Relaxed structures from a DFT study of the reaction RuO4 → RuO3* + O* (dissociative adsorption) on bare Mo(110)

They can include metastable forms and reference structures, such as a clean host or a free molecule. Learned potentials proposed many of the starting structures, and made any amorphous part.

A slab (Mo64O4Ru), relaxed in r2SCAN+rVV10 with the first 32 atoms held:
69
Lattice="10.8912 0 0 -3.6304 10.2683 0 0 0 25" pbc="T T F"
Mo 0.908 1.284 6
Mo 3.63 1.284 6
Mo 6.353 1.284 6
Mo 9.076 1.284 6
Mo 0 3.851 6
Mo 2.723 3.851 6
Mo 5.446 3.851 6
Mo 8.168 3.851 6
Mo -0.908 6.418 6
Mo 1.815 6.418 6
Mo 4.538 6.418 6
Mo 7.261 6.418 6
Mo -1.815 8.985 6
Mo 0.908 8.985 6
Mo 3.63 8.985 6
Mo 6.353 8.985 6
Mo 0 0 8.223
Mo 2.723 0 8.223
Mo 5.446 0 8.223
Mo 8.168 0 8.223
Mo -0.908 2.567 8.223
Mo 1.815 2.567 8.223
Mo 4.538 2.567 8.223
Mo 7.261 2.567 8.223
Mo -1.815 5.134 8.223
Mo 0.908 5.134 8.223
Mo 3.63 5.134 8.223
Mo 6.353 5.134 8.223
Mo -2.723 7.701 8.223
Mo 0 7.701 8.223
Mo 2.723 7.701 8.223
Mo 5.446 7.701 8.223
Mo 0.02 3.847 10.446
Mo 8.193 3.885 10.429
Mo 1.825 6.4 10.445
Mo 7.251 6.436 10.445
Mo -1.835 8.988 10.446
Mo 0.883 8.95 10.429
Mo 0.907 1.284 10.475
Mo 3.623 1.275 10.458
Mo 6.353 1.284 10.477
Mo 9.083 1.292 10.458
Mo 2.737 3.84 10.472
Mo 5.45 3.86 10.458
Mo -0.908 6.418 10.455
Mo 4.538 6.418 10.475
Mo 3.626 8.975 10.458
Mo 6.339 8.995 10.472
Mo 1.755 2.613 12.567
Mo 7.354 2.699 12.558
Mo 0.897 5.142 12.605
Mo -1.803 5.152 12.55
Mo 3.567 5.176 12.567
Mo -2.712 7.694 12.605
Mo -0.012 7.683 12.55
Mo 5.509 7.66 12.567
Mo 1.722 10.136 12.558
Mo -3.57 10.222 12.567
Mo 2.742 0.033 12.691
Mo 8.117 0.036 12.744
Mo 4.589 2.53 12.744
Mo 9.964 2.534 12.691
Mo 6.329 5.104 12.691
Mo 2.747 7.731 12.692
O 4.24 0.905 14.032
O 8.467 1.662 14.031
O 6.005 3.402 14.031
O 3.07 9.433 14.031
Ru 6.353 1.284 14.304

A slab (Mo64O4Ru), relaxed in r2SCAN+rVV10 with the first 32 atoms held:
69
Lattice="10.8912 0 0 -3.6304 10.2683 0 0 0 25" pbc="T T F"
Mo 0.908 1.284 6
Mo 3.63 1.284 6
Mo 6.353 1.284 6
Mo 9.076 1.284 6
Mo 0 3.851 6
Mo 2.723 3.851 6
Mo 5.446 3.851 6
Mo 8.168 3.851 6
Mo -0.908 6.418 6
Mo 1.815 6.418 6
Mo 4.538 6.418 6
Mo 7.261 6.418 6
Mo -1.815 8.985 6
Mo 0.908 8.985 6
Mo 3.63 8.985 6
Mo 6.353 8.985 6
Mo 0 0 8.223
Mo 2.723 0 8.223
Mo 5.446 0 8.223
Mo 8.168 0 8.223
Mo -0.908 2.567 8.223
Mo 1.815 2.567 8.223
Mo 4.538 2.567 8.223
Mo 7.261 2.567 8.223
Mo -1.815 5.134 8.223
Mo 0.908 5.134 8.223
Mo 3.63 5.134 8.223
Mo 6.353 5.134 8.223
Mo -2.723 7.701 8.223
Mo 0 7.701 8.223
Mo 2.723 7.701 8.223
Mo 5.446 7.701 8.223
Mo 3.599 1.24 10.434
Mo 6.386 1.26 10.421
Mo 5.476 3.896 10.434
Mo -0.898 6.411 10.449
Mo 0.907 1.257 10.459
Mo 9.077 1.3 10.452
Mo 0.016 3.851 10.468
Mo 2.702 3.866 10.464
Mo 8.176 3.865 10.461
Mo 1.82 6.403 10.468
Mo 4.563 6.427 10.459
Mo 7.289 6.422 10.454
Mo -1.809 8.956 10.454
Mo 0.897 8.972 10.461
Mo 3.615 8.978 10.452
Mo 6.354 8.985 10.466
Mo 4.624 2.506 12.384
Mo 9.96 2.536 12.574
Mo -1.804 5.111 12.585
Mo -2.689 7.677 12.573
Mo 0.026 7.699 12.585
Mo 2.744 7.735 12.574
Mo 5.459 7.707 12.571
Mo 4.587 10.232 12.573
Mo 7.261 10.253 12.57
Mo 2.72 0.033 12.728
Mo 1.742 2.504 12.724
Mo 7.273 2.538 12.668
Mo 0.896 5.143 12.661
Mo 6.32 5.127 12.728
Mo 3.665 5.225 12.724
Mo 1.846 10.266 12.668
O 5.783 1.687 13.883
O 2.137 4.27 14.021
O 2.539 1.409 14.234
O 4.966 4.837 14.234
Ru 3.782 3.102 14.408

A slab (Mo64O4Ru), relaxed in r2SCAN+rVV10 with the first 32 atoms held:
69
Lattice="10.8912 0 0 -3.6304 10.2683 0 0 0 25" pbc="T T F"
Mo 0.908 1.284 6
Mo 3.63 1.284 6
Mo 6.353 1.284 6
Mo 9.076 1.284 6
Mo 0 3.851 6
Mo 2.723 3.851 6
Mo 5.446 3.851 6
Mo 8.168 3.851 6
Mo -0.908 6.418 6
Mo 1.815 6.418 6
Mo 4.538 6.418 6
Mo 7.261 6.418 6
Mo -1.815 8.985 6
Mo 0.908 8.985 6
Mo 3.63 8.985 6
Mo 6.353 8.985 6
Mo 0 0 8.223
Mo 2.723 0 8.223
Mo 5.446 0 8.223
Mo 8.168 0 8.223
Mo -0.908 2.567 8.223
Mo 1.815 2.567 8.223
Mo 4.538 2.567 8.223
Mo 7.261 2.567 8.223
Mo -1.815 5.134 8.223
Mo 0.908 5.134 8.223
Mo 3.63 5.134 8.223
Mo 6.353 5.134 8.223
Mo -2.723 7.701 8.223
Mo 0 7.701 8.223
Mo 2.723 7.701 8.223
Mo 5.446 7.701 8.223
Mo 3.606 1.249 10.429
Mo 0.887 1.287 10.445
Mo -0.887 6.414 10.445
Mo 7.285 6.452 10.429
Mo 0.918 8.966 10.445
Mo 6.343 9.003 10.445
Mo 6.348 1.273 10.458
Mo 9.061 1.294 10.472
Mo 2.715 3.843 10.458
Mo 0 3.851 10.475
Mo 5.446 3.851 10.477
Mo 8.176 3.859 10.458
Mo 1.83 6.407 10.472
Mo 4.543 6.427 10.458
Mo -1.815 8.985 10.455
Mo 3.63 8.985 10.475
Mo 4.445 2.434 12.557
Mo -0.847 2.52 12.567
Mo 0.848 5.181 12.568
Mo 6.447 5.266 12.557
Mo -2.709 7.719 12.55
Mo -0.01 7.708 12.605
Mo 2.659 7.743 12.568
Mo 4.602 10.227 12.568
Mo -3.62 10.261 12.605
Mo -0.92 10.25 12.55
Mo 5.471 0.03 12.691
Mo 1.836 2.6 12.691
Mo 7.21 2.603 12.744
Mo 3.682 5.098 12.744
Mo 9.056 5.101 12.692
Mo 5.422 7.672 12.691
O 5.793 1.732 14.031
O 3.333 3.471 14.031
O 7.559 4.229 14.031
O 5.099 5.969 14.031
Ru 5.446 3.851 14.302

A slab (Mo64O4Ru), relaxed in r2SCAN+rVV10 with the first 32 atoms held:
69
Lattice="10.8912 0 0 -3.6304 10.2683 0 0 0 25" pbc="T T F"
Mo 0.908 1.284 6
Mo 3.63 1.284 6
Mo 6.353 1.284 6
Mo 9.076 1.284 6
Mo 0 3.851 6
Mo 2.723 3.851 6
Mo 5.446 3.851 6
Mo 8.168 3.851 6
Mo -0.908 6.418 6
Mo 1.815 6.418 6
Mo 4.538 6.418 6
Mo 7.261 6.418 6
Mo -1.815 8.985 6
Mo 0.908 8.985 6
Mo 3.63 8.985 6
Mo 6.353 8.985 6
Mo 0 0 8.223
Mo 2.723 0 8.223
Mo 5.446 0 8.223
Mo 8.168 0 8.223
Mo -0.908 2.567 8.223
Mo 1.815 2.567 8.223
Mo 4.538 2.567 8.223
Mo 7.261 2.567 8.223
Mo -1.815 5.134 8.223
Mo 0.908 5.134 8.223
Mo 3.63 5.134 8.223
Mo 6.353 5.134 8.223
Mo -2.723 7.701 8.223
Mo 0 7.701 8.223
Mo 2.723 7.701 8.223
Mo 5.446 7.701 8.223
Mo 0.909 1.262 10.416
Mo 3.613 1.255 10.431
Mo 2.712 3.846 10.446
Mo 8.179 3.856 10.446
Mo -0.909 6.44 10.416
Mo 7.278 6.446 10.431
Mo 6.335 1.289 10.487
Mo 9.061 1.292 10.475
Mo 0 3.851 10.469
Mo 5.446 3.851 10.481
Mo 1.831 6.409 10.475
Mo 4.556 6.412 10.486
Mo -1.815 8.985 10.451
Mo 0.92 8.975 10.452
Mo 3.63 8.985 10.478
Mo 6.341 8.995 10.452
Mo 2.693 0.031 12.554
Mo -0.874 2.485 12.581
Mo 4.487 2.479 12.584
Mo 1.829 2.568 12.644
Mo 9.062 5.133 12.644
Mo 0.874 5.216 12.58
Mo 6.404 5.223 12.584
Mo -2.693 7.67 12.554
Mo -0.001 7.712 12.591
Mo 2.64 7.789 12.582
Mo 4.621 10.181 12.582
Mo 7.262 10.257 12.592
Mo 5.486 0.012 12.697
Mo 5.406 7.689 12.697
Mo 7.255 2.634 12.795
Mo 3.636 5.066 12.795
O 8.776 3.49 13.825
O 2.115 4.211 13.825
O 5.821 1.751 14.008
O 5.07 5.95 14.008
Ru 5.445 3.851 14.357

A slab (Mo64O4Ru), relaxed in r2SCAN+rVV10 with the first 32 atoms held:
69
Lattice="10.8912 0 0 -3.6304 10.2683 0 0 0 25" pbc="T T F"
Mo 0.908 1.284 6
Mo 3.63 1.284 6
Mo 6.353 1.284 6
Mo 9.076 1.284 6
Mo 0 3.851 6
Mo 2.723 3.851 6
Mo 5.446 3.851 6
Mo 8.168 3.851 6
Mo -0.908 6.418 6
Mo 1.815 6.418 6
Mo 4.538 6.418 6
Mo 7.261 6.418 6
Mo -1.815 8.985 6
Mo 0.908 8.985 6
Mo 3.63 8.985 6
Mo 6.353 8.985 6
Mo 0 0 8.223
Mo 2.723 0 8.223
Mo 5.446 0 8.223
Mo 8.168 0 8.223
Mo -0.908 2.567 8.223
Mo 1.815 2.567 8.223
Mo 4.538 2.567 8.223
Mo 7.261 2.567 8.223
Mo -1.815 5.134 8.223
Mo 0.908 5.134 8.223
Mo 3.63 5.134 8.223
Mo 6.353 5.134 8.223
Mo -2.723 7.701 8.223
Mo 0 7.701 8.223
Mo 2.723 7.701 8.223
Mo 5.446 7.701 8.223
Mo 0.923 1.269 10.433
Mo 3.624 1.257 10.436
Mo 9.094 1.274 10.448
Mo -0.906 6.419 10.433
Mo 4.534 6.414 10.445
Mo 7.287 6.428 10.428
Mo 6.358 1.273 10.474
Mo 0.007 3.855 10.467
Mo 2.72 3.858 10.471
Mo 5.447 3.856 10.485
Mo 8.177 3.859 10.464
Mo 1.821 6.413 10.473
Mo -1.808 8.98 10.455
Mo 0.916 8.973 10.453
Mo 3.624 8.975 10.468
Mo 6.352 8.978 10.451
Mo -0.851 2.48 12.544
Mo 2.737 0.021 12.561
Mo 4.542 2.538 12.589
Mo 0.783 5.19 12.615
Mo 6.289 5.194 12.607
Mo -2.707 7.691 12.553
Mo 0.011 7.696 12.59
Mo 2.734 7.734 12.574
Mo 5.452 7.666 12.595
Mo 4.637 10.206 12.578
Mo -3.573 10.251 12.606
Mo 5.504 0.041 12.687
Mo 7.437 2.466 12.693
Mo 1.881 2.576 12.665
Mo 9.035 5.06 12.673
Mo 3.615 5.114 12.753
O 2.081 4.231 13.803
O 7.48 4.131 13.944
O 5.907 1.79 13.956
Ru 5.415 3.838 14.56
O 4.373 4.601 15.65

A slab (Mo64O4Ru), relaxed in r2SCAN+rVV10 with the first 32 atoms held:
69
Lattice="10.8912 0 0 -3.6304 10.2683 0 0 0 25" pbc="T T F"
Mo 0.908 1.284 6
Mo 3.63 1.284 6
Mo 6.353 1.284 6
Mo 9.076 1.284 6
Mo 0 3.851 6
Mo 2.723 3.851 6
Mo 5.446 3.851 6
Mo 8.168 3.851 6
Mo -0.908 6.418 6
Mo 1.815 6.418 6
Mo 4.538 6.418 6
Mo 7.261 6.418 6
Mo -1.815 8.985 6
Mo 0.908 8.985 6
Mo 3.63 8.985 6
Mo 6.353 8.985 6
Mo 0 0 8.223
Mo 2.723 0 8.223
Mo 5.446 0 8.223
Mo 8.168 0 8.223
Mo -0.908 2.567 8.223
Mo 1.815 2.567 8.223
Mo 4.538 2.567 8.223
Mo 7.261 2.567 8.223
Mo -1.815 5.134 8.223
Mo 0.908 5.134 8.223
Mo 3.63 5.134 8.223
Mo 6.353 5.134 8.223
Mo -2.723 7.701 8.223
Mo 0 7.701 8.223
Mo 2.723 7.701 8.223
Mo 5.446 7.701 8.223
Mo 3.61 1.258 10.431
Mo 6.352 1.272 10.446
Mo 4.539 6.429 10.446
Mo 7.281 6.444 10.431
Mo 0.886 8.979 10.416
Mo 6.374 8.99 10.416
Mo 0.894 1.292 10.452
Mo 9.063 1.295 10.475
Mo 2.734 3.835 10.486
Mo 0 3.851 10.477
Mo 5.446 3.851 10.481
Mo 8.157 3.866 10.486
Mo -0.894 6.41 10.452
Mo 1.828 6.406 10.475
Mo -1.815 8.985 10.452
Mo 3.63 8.985 10.469
Mo 0.011 0.002 12.591
Mo 5.442 0.013 12.644
Mo -0.796 2.518 12.582
Mo 4.473 2.49 12.584
Mo 0.796 5.184 12.581
Mo 6.419 5.211 12.584
Mo -0.011 7.7 12.592
Mo 2.634 7.705 12.581
Mo 5.448 7.687 12.644
Mo 8.129 7.719 12.554
Mo -0.868 10.252 12.554
Mo 4.626 10.264 12.581
Mo 1.814 2.611 12.697
Mo 9.077 5.093 12.697
Mo 7.195 2.55 12.796
Mo 3.695 5.15 12.796
O 6.895 0.83 13.826
O 3.995 6.869 13.825
O 3.342 3.503 14.008
O 7.551 4.196 14.008
Ru 5.446 3.85 14.357

A slab (Mo64O4Ru), relaxed in r2SCAN+rVV10 with the first 32 atoms held:
69
Lattice="10.8912 0 0 -3.6304 10.2683 0 0 0 25" pbc="T T F"
Mo 0.908 1.284 6
Mo 3.63 1.284 6
Mo 6.353 1.284 6
Mo 9.076 1.284 6
Mo 0 3.851 6
Mo 2.723 3.851 6
Mo 5.446 3.851 6
Mo 8.168 3.851 6
Mo -0.908 6.418 6
Mo 1.815 6.418 6
Mo 4.538 6.418 6
Mo 7.261 6.418 6
Mo -1.815 8.985 6
Mo 0.908 8.985 6
Mo 3.63 8.985 6
Mo 6.353 8.985 6
Mo 0 0 8.223
Mo 2.723 0 8.223
Mo 5.446 0 8.223
Mo 8.168 0 8.223
Mo -0.908 2.567 8.223
Mo 1.815 2.567 8.223
Mo 4.538 2.567 8.223
Mo 7.261 2.567 8.223
Mo -1.815 5.134 8.223
Mo 0.908 5.134 8.223
Mo 3.63 5.134 8.223
Mo 6.353 5.134 8.223
Mo -2.723 7.701 8.223
Mo 0 7.701 8.223
Mo 2.723 7.701 8.223
Mo 5.446 7.701 8.223
Mo 9.062 1.246 10.43
Mo -0.907 6.431 10.425
Mo 1.847 6.446 10.415
Mo 6.354 8.945 10.424
Mo -1.839 8.985 10.438
Mo 3.641 8.977 10.44
Mo 0.901 1.266 10.457
Mo 3.605 1.3 10.485
Mo 6.335 1.302 10.466
Mo 0.001 3.843 10.489
Mo 8.171 3.84 10.486
Mo 2.722 3.866 10.485
Mo 5.438 3.866 10.46
Mo 4.552 6.405 10.452
Mo 7.278 6.404 10.467
Mo 0.895 9.01 10.462
Mo -0.015 7.736 12.55
Mo 4.542 10.241 12.538
Mo 9.926 2.404 12.633
Mo 6.251 5.153 12.58
Mo 0.923 5.324 12.595
Mo -2.701 7.684 12.575
Mo 2.721 7.726 12.554
Mo 5.44 7.692 12.584
Mo -3.596 10.224 12.635
Mo 1.907 10.232 12.615
Mo 2.774 0.054 12.653
Mo 4.577 2.536 12.656
Mo 7.272 2.612 12.672
Mo -1.761 5.123 12.709
Mo 3.62 5.071 12.695
Mo 1.656 2.684 12.78
O 4.2 0.915 13.819
O 0.437 1.429 13.922
O 8.779 3.513 13.995
O 2.063 4.308 14.028
Ru -0.058 3.996 14.326

A slab (Mo64O4Ru), relaxed in r2SCAN+rVV10 with the first 32 atoms held:
69
Lattice="10.8912 0 0 -3.6304 10.2683 0 0 0 20" pbc="T T F"
Mo 0.908 1.284 6
Mo 3.63 1.284 6
Mo 6.353 1.284 6
Mo 9.076 1.284 6
Mo 0 3.851 6
Mo 2.723 3.851 6
Mo 5.446 3.851 6
Mo 8.168 3.851 6
Mo -0.908 6.418 6
Mo 1.815 6.418 6
Mo 4.538 6.418 6
Mo 7.261 6.418 6
Mo -1.815 8.985 6
Mo 0.908 8.985 6
Mo 3.63 8.985 6
Mo 6.353 8.985 6
Mo 0 0 8.223
Mo 2.723 0 8.223
Mo 5.446 0 8.223
Mo 8.168 0 8.223
Mo -0.908 2.567 8.223
Mo 1.815 2.567 8.223
Mo 4.538 2.567 8.223
Mo 7.261 2.567 8.223
Mo -1.815 5.134 8.223
Mo 0.908 5.134 8.223
Mo 3.63 5.134 8.223
Mo 6.353 5.134 8.223
Mo -2.723 7.701 8.223
Mo 0 7.701 8.223
Mo 2.723 7.701 8.223
Mo 5.446 7.701 8.223
Mo 0.02 3.847 10.446
Mo 8.193 3.885 10.429
Mo 1.825 6.4 10.445
Mo 7.251 6.436 10.445
Mo -1.835 8.988 10.446
Mo 0.883 8.95 10.429
Mo 0.907 1.284 10.475
Mo 3.623 1.275 10.458
Mo 6.353 1.284 10.477
Mo 9.083 1.292 10.458
Mo 2.737 3.84 10.472
Mo 5.45 3.86 10.458
Mo -0.908 6.418 10.455
Mo 4.538 6.418 10.475
Mo 3.626 8.975 10.458
Mo 6.339 8.995 10.472
Mo 1.755 2.613 12.567
Mo 7.354 2.699 12.558
Mo 0.897 5.142 12.605
Mo -1.803 5.152 12.55
Mo 3.567 5.176 12.567
Mo -2.712 7.694 12.605
Mo -0.012 7.683 12.55
Mo 5.509 7.66 12.567
Mo 1.722 10.136 12.558
Mo -3.57 10.222 12.567
Mo 2.742 0.033 12.691
Mo 8.117 0.036 12.744
Mo 4.589 2.53 12.744
Mo 9.964 2.534 12.691
Mo 6.329 5.104 12.691
Mo 2.747 7.731 12.692
O 4.24 0.905 14.032
O 8.467 1.662 14.031
O 6.005 3.402 14.031
O 3.07 9.433 14.031
Ru 6.353 1.284 14.304

A slab (Mo64O4Ru), relaxed in r2SCAN+rVV10 with the first 32 atoms held:
69
Lattice="10.8912 0 0 -3.6304 10.2683 0 0 0 20" pbc="T T F"
Mo 0.908 1.284 6
Mo 3.63 1.284 6
Mo 6.353 1.284 6
Mo 9.076 1.284 6
Mo 0 3.851 6
Mo 2.723 3.851 6
Mo 5.446 3.851 6
Mo 8.168 3.851 6
Mo -0.908 6.418 6
Mo 1.815 6.418 6
Mo 4.538 6.418 6
Mo 7.261 6.418 6
Mo -1.815 8.985 6
Mo 0.908 8.985 6
Mo 3.63 8.985 6
Mo 6.353 8.985 6
Mo 0 0 8.223
Mo 2.723 0 8.223
Mo 5.446 0 8.223
Mo 8.168 0 8.223
Mo -0.908 2.567 8.223
Mo 1.815 2.567 8.223
Mo 4.538 2.567 8.223
Mo 7.261 2.567 8.223
Mo -1.815 5.134 8.223
Mo 0.908 5.134 8.223
Mo 3.63 5.134 8.223
Mo 6.353 5.134 8.223
Mo -2.723 7.701 8.223
Mo 0 7.701 8.223
Mo 2.723 7.701 8.223
Mo 5.446 7.701 8.223
Mo 3.599 1.24 10.434
Mo 6.386 1.26 10.421
Mo 5.476 3.896 10.434
Mo -0.898 6.411 10.449
Mo 0.907 1.257 10.459
Mo 9.077 1.3 10.452
Mo 0.016 3.851 10.468
Mo 2.702 3.866 10.464
Mo 8.176 3.865 10.461
Mo 1.82 6.403 10.468
Mo 4.563 6.427 10.459
Mo 7.289 6.422 10.454
Mo -1.809 8.956 10.454
Mo 0.897 8.972 10.461
Mo 3.615 8.978 10.452
Mo 6.354 8.985 10.466
Mo 4.624 2.506 12.384
Mo 9.96 2.536 12.574
Mo -1.804 5.111 12.585
Mo -2.689 7.677 12.573
Mo 0.026 7.699 12.585
Mo 2.744 7.735 12.574
Mo 5.459 7.707 12.571
Mo 4.587 10.232 12.573
Mo 7.261 10.253 12.57
Mo 2.72 0.033 12.728
Mo 1.742 2.504 12.724
Mo 7.273 2.538 12.668
Mo 0.896 5.143 12.661
Mo 6.32 5.127 12.728
Mo 3.665 5.225 12.724
Mo 1.846 10.266 12.668
O 5.783 1.687 13.883
O 2.137 4.27 14.021
O 2.539 1.409 14.234
O 4.966 4.837 14.234
Ru 3.782 3.102 14.408

A slab (Mo64O4Ru), relaxed in r2SCAN+rVV10 with the first 32 atoms held:
69
Lattice="10.8912 0 0 -3.6304 10.2683 0 0 0 20" pbc="T T F"
Mo 0.908 1.284 6
Mo 3.63 1.284 6
Mo 6.353 1.284 6
Mo 9.076 1.284 6
Mo 0 3.851 6
Mo 2.723 3.851 6
Mo 5.446 3.851 6
Mo 8.168 3.851 6
Mo -0.908 6.418 6
Mo 1.815 6.418 6
Mo 4.538 6.418 6
Mo 7.261 6.418 6
Mo -1.815 8.985 6
Mo 0.908 8.985 6
Mo 3.63 8.985 6
Mo 6.353 8.985 6
Mo 0 0 8.223
Mo 2.723 0 8.223
Mo 5.446 0 8.223
Mo 8.168 0 8.223
Mo -0.908 2.567 8.223
Mo 1.815 2.567 8.223
Mo 4.538 2.567 8.223
Mo 7.261 2.567 8.223
Mo -1.815 5.134 8.223
Mo 0.908 5.134 8.223
Mo 3.63 5.134 8.223
Mo 6.353 5.134 8.223
Mo -2.723 7.701 8.223
Mo 0 7.701 8.223
Mo 2.723 7.701 8.223
Mo 5.446 7.701 8.223
Mo 3.606 1.249 10.429
Mo 0.887 1.287 10.445
Mo -0.887 6.414 10.445
Mo 7.285 6.452 10.429
Mo 0.918 8.967 10.445
Mo 6.343 9.003 10.445
Mo 6.348 1.273 10.458
Mo 9.061 1.294 10.472
Mo 2.715 3.843 10.458
Mo 0 3.851 10.475
Mo 5.446 3.851 10.477
Mo 8.176 3.859 10.458
Mo 1.83 6.407 10.472
Mo 4.543 6.427 10.458
Mo -1.815 8.985 10.455
Mo 3.63 8.985 10.475
Mo 4.445 2.434 12.557
Mo -0.847 2.52 12.567
Mo 0.848 5.181 12.568
Mo 6.447 5.266 12.557
Mo -2.709 7.719 12.55
Mo -0.01 7.709 12.605
Mo 2.659 7.743 12.568
Mo 4.602 10.227 12.568
Mo -3.62 10.261 12.605
Mo -0.92 10.25 12.55
Mo 5.471 0.03 12.691
Mo 1.835 2.6 12.691
Mo 7.21 2.603 12.744
Mo 3.682 5.098 12.744
Mo 9.056 5.101 12.692
Mo 5.422 7.672 12.691
O 5.793 1.732 14.031
O 3.332 3.471 14.031
O 7.559 4.229 14.031
O 5.099 5.969 14.031
Ru 5.446 3.851 14.302

A slab (Mo64O4Ru), relaxed in r2SCAN+rVV10 with the first 32 atoms held:
69
Lattice="10.8912 0 0 -3.6304 10.2683 0 0 0 20" pbc="T T F"
Mo 0.908 1.284 6
Mo 3.63 1.284 6
Mo 6.353 1.284 6
Mo 9.076 1.284 6
Mo 0 3.851 6
Mo 2.723 3.851 6
Mo 5.446 3.851 6
Mo 8.168 3.851 6
Mo -0.908 6.418 6
Mo 1.815 6.418 6
Mo 4.538 6.418 6
Mo 7.261 6.418 6
Mo -1.815 8.985 6
Mo 0.908 8.985 6
Mo 3.63 8.985 6
Mo 6.353 8.985 6
Mo 0 0 8.223
Mo 2.723 0 8.223
Mo 5.446 0 8.223
Mo 8.168 0 8.223
Mo -0.908 2.567 8.223
Mo 1.815 2.567 8.223
Mo 4.538 2.567 8.223
Mo 7.261 2.567 8.223
Mo -1.815 5.134 8.223
Mo 0.908 5.134 8.223
Mo 3.63 5.134 8.223
Mo 6.353 5.134 8.223
Mo -2.723 7.701 8.223
Mo 0 7.701 8.223
Mo 2.723 7.701 8.223
Mo 5.446 7.701 8.223
Mo 0.909 1.262 10.416
Mo 3.613 1.255 10.431
Mo 2.712 3.846 10.446
Mo 8.179 3.856 10.446
Mo -0.909 6.44 10.416
Mo 7.278 6.446 10.431
Mo 6.335 1.289 10.487
Mo 9.061 1.292 10.475
Mo 0 3.851 10.469
Mo 5.446 3.851 10.481
Mo 1.831 6.409 10.475
Mo 4.556 6.412 10.486
Mo -1.815 8.985 10.451
Mo 0.92 8.975 10.452
Mo 3.63 8.985 10.478
Mo 6.341 8.995 10.452
Mo 2.693 0.031 12.554
Mo -0.874 2.485 12.581
Mo 4.487 2.479 12.584
Mo 1.829 2.568 12.644
Mo 9.062 5.133 12.644
Mo 0.874 5.216 12.581
Mo 6.404 5.223 12.584
Mo -2.693 7.67 12.554
Mo -0.001 7.712 12.591
Mo 2.64 7.789 12.582
Mo 4.621 10.181 12.582
Mo 7.262 10.257 12.592
Mo 5.486 0.012 12.697
Mo 5.406 7.689 12.697
Mo 7.255 2.634 12.795
Mo 3.636 5.066 12.795
O 8.776 3.49 13.825
O 2.115 4.211 13.826
O 5.821 1.751 14.008
O 5.07 5.95 14.008
Ru 5.445 3.851 14.357

A slab (Mo64O4Ru), relaxed in r2SCAN+rVV10 with the first 32 atoms held:
69
Lattice="10.8912 0 0 -3.6304 10.2683 0 0 0 20" pbc="T T F"
Mo 0.908 1.284 6
Mo 3.63 1.284 6
Mo 6.353 1.284 6
Mo 9.076 1.284 6
Mo 0 3.851 6
Mo 2.723 3.851 6
Mo 5.446 3.851 6
Mo 8.168 3.851 6
Mo -0.908 6.418 6
Mo 1.815 6.418 6
Mo 4.538 6.418 6
Mo 7.261 6.418 6
Mo -1.815 8.985 6
Mo 0.908 8.985 6
Mo 3.63 8.985 6
Mo 6.353 8.985 6
Mo 0 0 8.223
Mo 2.723 0 8.223
Mo 5.446 0 8.223
Mo 8.168 0 8.223
Mo -0.908 2.567 8.223
Mo 1.815 2.567 8.223
Mo 4.538 2.567 8.223
Mo 7.261 2.567 8.223
Mo -1.815 5.134 8.223
Mo 0.908 5.134 8.223
Mo 3.63 5.134 8.223
Mo 6.353 5.134 8.223
Mo -2.723 7.701 8.223
Mo 0 7.701 8.223
Mo 2.723 7.701 8.223
Mo 5.446 7.701 8.223
Mo 0.923 1.269 10.433
Mo 3.624 1.257 10.436
Mo 9.094 1.274 10.448
Mo -0.906 6.419 10.433
Mo 4.534 6.414 10.445
Mo 7.287 6.428 10.428
Mo 6.358 1.273 10.474
Mo 0.007 3.855 10.467
Mo 2.72 3.858 10.471
Mo 5.447 3.856 10.485
Mo 8.177 3.859 10.464
Mo 1.821 6.413 10.473
Mo -1.808 8.98 10.455
Mo 0.916 8.973 10.453
Mo 3.624 8.975 10.468
Mo 6.352 8.978 10.451
Mo -0.851 2.48 12.544
Mo 2.737 0.021 12.561
Mo 4.542 2.538 12.589
Mo 0.783 5.19 12.615
Mo 6.289 5.194 12.607
Mo -2.707 7.691 12.553
Mo 0.011 7.696 12.59
Mo 2.734 7.734 12.574
Mo 5.452 7.666 12.595
Mo 4.637 10.206 12.578
Mo -3.573 10.251 12.606
Mo 5.504 0.041 12.687
Mo 7.437 2.466 12.693
Mo 1.881 2.576 12.665
Mo 9.035 5.06 12.673
Mo 3.615 5.114 12.753
O 2.081 4.231 13.803
O 7.48 4.131 13.944
O 5.907 1.79 13.956
Ru 5.415 3.838 14.56
O 4.373 4.601 15.65

A slab (Mo64O4Ru), relaxed in r2SCAN+rVV10 with the first 32 atoms held:
69
Lattice="10.8912 0 0 -3.6304 10.2683 0 0 0 20" pbc="T T F"
Mo 0.908 1.284 6
Mo 3.63 1.284 6
Mo 6.353 1.284 6
Mo 9.076 1.284 6
Mo 0 3.851 6
Mo 2.723 3.851 6
Mo 5.446 3.851 6
Mo 8.168 3.851 6
Mo -0.908 6.418 6
Mo 1.815 6.418 6
Mo 4.538 6.418 6
Mo 7.261 6.418 6
Mo -1.815 8.985 6
Mo 0.908 8.985 6
Mo 3.63 8.985 6
Mo 6.353 8.985 6
Mo 0 0 8.223
Mo 2.723 0 8.223
Mo 5.446 0 8.223
Mo 8.168 0 8.223
Mo -0.908 2.567 8.223
Mo 1.815 2.567 8.223
Mo 4.538 2.567 8.223
Mo 7.261 2.567 8.223
Mo -1.815 5.134 8.223
Mo 0.908 5.134 8.223
Mo 3.63 5.134 8.223
Mo 6.353 5.134 8.223
Mo -2.723 7.701 8.223
Mo 0 7.701 8.223
Mo 2.723 7.701 8.223
Mo 5.446 7.701 8.223
Mo 3.61 1.258 10.431
Mo 6.352 1.272 10.446
Mo 4.539 6.429 10.446
Mo 7.281 6.444 10.431
Mo 0.886 8.979 10.416
Mo 6.374 8.99 10.416
Mo 0.894 1.292 10.452
Mo 9.063 1.295 10.475
Mo 2.734 3.835 10.486
Mo 0 3.851 10.477
Mo 5.446 3.851 10.481
Mo 8.157 3.866 10.486
Mo -0.894 6.41 10.452
Mo 1.828 6.406 10.475
Mo -1.815 8.985 10.452
Mo 3.63 8.985 10.469
Mo 0.011 0.002 12.591
Mo 5.442 0.013 12.644
Mo -0.796 2.518 12.582
Mo 4.473 2.49 12.584
Mo 0.796 5.184 12.581
Mo 6.419 5.211 12.584
Mo -0.011 7.7 12.592
Mo 2.634 7.705 12.581
Mo 5.448 7.687 12.644
Mo 8.129 7.719 12.554
Mo -0.868 10.252 12.554
Mo 4.626 10.264 12.581
Mo 1.814 2.611 12.697
Mo 9.077 5.093 12.697
Mo 7.195 2.55 12.796
Mo 3.695 5.15 12.796
O 6.895 0.83 13.826
O 3.995 6.869 13.825
O 3.342 3.503 14.008
O 7.551 4.196 14.008
Ru 5.446 3.85 14.357
